Relaxed crystal structures

LiCaScF6 (P-31c), relaxed in r2SCAN:
{"group": "P-31c", "cell": {"a": 5.211, "c": 9.846}, "sites": [["Ca", "2b", 0, 0, 0], ["Li", "2c", "1/3", "2/3", 0.25], ["Sc", "2d", "2/3", "1/3", 0.25], ["F", "12i", 0.3519, 0.0017, 0.1378]]}

LiCaYF6 (C2/c), relaxed in r2SCAN:
{"group": "C2/c", "cell": {"a": 5.227, "b": 16.145, "c": 5.369, "beta": 92.79}, "sites": [["Li", "4e", 0, 0.0938, 0.25], ["Y", "4e", 0, 0.4212, 0.25], ["Ca", "4e", 0, 0.7471, 0.25], ["F", "8f", 0.732, 0.0209, 0.0873], ["F", "8f", 0.7708, 0.1543, 0.4777], ["F", "8f", 0.7166, 0.1746, 0.9555]]}

LiCaYF6 (P-6), relaxed in r2SCAN:
{"group": "P-6", "cell": {"a": 5.819, "c": 3.559}, "sites": [["Li", "1b", 0, 0, 0.5], ["Ca", "1c", "1/3", "2/3", 0], ["Y", "1f", "2/3", "1/3", 0.5], ["F", "3j", 0.3961, 0.306, 0], ["F", "3k", 0.634, 0.708, 0.5]]}

LiCaLaF6 (P3), relaxed in r2SCAN:
{"group": "P3", "cell": {"a": 5.78, "c": 3.847}, "sites": [["Li", "1a", 0, 0, 0.66], ["Ca", "1b", "1/3", "2/3", 0.4035], ["La", "1c", "2/3", "1/3", 0.9216], ["F", "3d", 0.3729, 0.2897, 0.4206], ["F", "3d", 0.6323, 0.726, 0.9]]}

LiSrYF6 (P3), relaxed in r2SCAN:
{"group": "P3", "cell": {"a": 5.887, "c": 3.686}, "sites": [["Li", "1a", 0, 0, 0.66], ["Sr", "1b", "1/3", "2/3", 0.3704], ["Y", "1c", "2/3", "1/3", 0.8872], ["F", "3d", 0.3929, 0.2886, 0.3887], ["F", "3d", 0.6426, 0.7046, 0.872]]}

LiCaYF6 (P-3), relaxed in r2SCAN:
{"group": "P-3", "cell": {"a": 5.737, "c": 7.213}, "sites": [["Li", "2c", 0, 0, 0.2374], ["Ca", "2d", "1/3", "2/3", 0.1173], ["Y", "2d", "1/3", "2/3", 0.624], ["F", "6g", 0.3731, 0.2839, 0.1382], ["F", "6g", 0.3831, 0.3004, 0.6203]]}

LiCaYF6 (P-3), relaxed in r2SCAN:
{"group": "P-3", "cell": {"a": 5.737, "c": 7.196}, "sites": [["Li", "1a", 0, 0, 0], ["Li", "1b", 0, 0, 0.5], ["Ca", "2d", "1/3", "2/3", 0.1245], ["Y", "2d", "1/3", "2/3", 0.6337], ["F", "6g", 0.3753, 0.2861, 0.1304], ["F", "6g", 0.3803, 0.2977, 0.6132]]}

LiCaYF6 (I41/a), relaxed in r2SCAN:
{"group": "I4_1/a", "origin": 1, "cell": {"a": 5.304, "c": 32.392}, "sites": [["Ca", "4a", 0, 0, 0], ["Ca", "4b", 0, 0, 0.5], ["Li", "8e", 0, 0, 0.1679], ["Y", "8e", 0, 0, 0.6649], ["F", "16f", 0.2741, 0.6734, 0.1128], ["F", "16f", 0.2199, 0.2682, 0.0524], ["F", "16f", 0.2994, 0.7975, 0.0339]]}
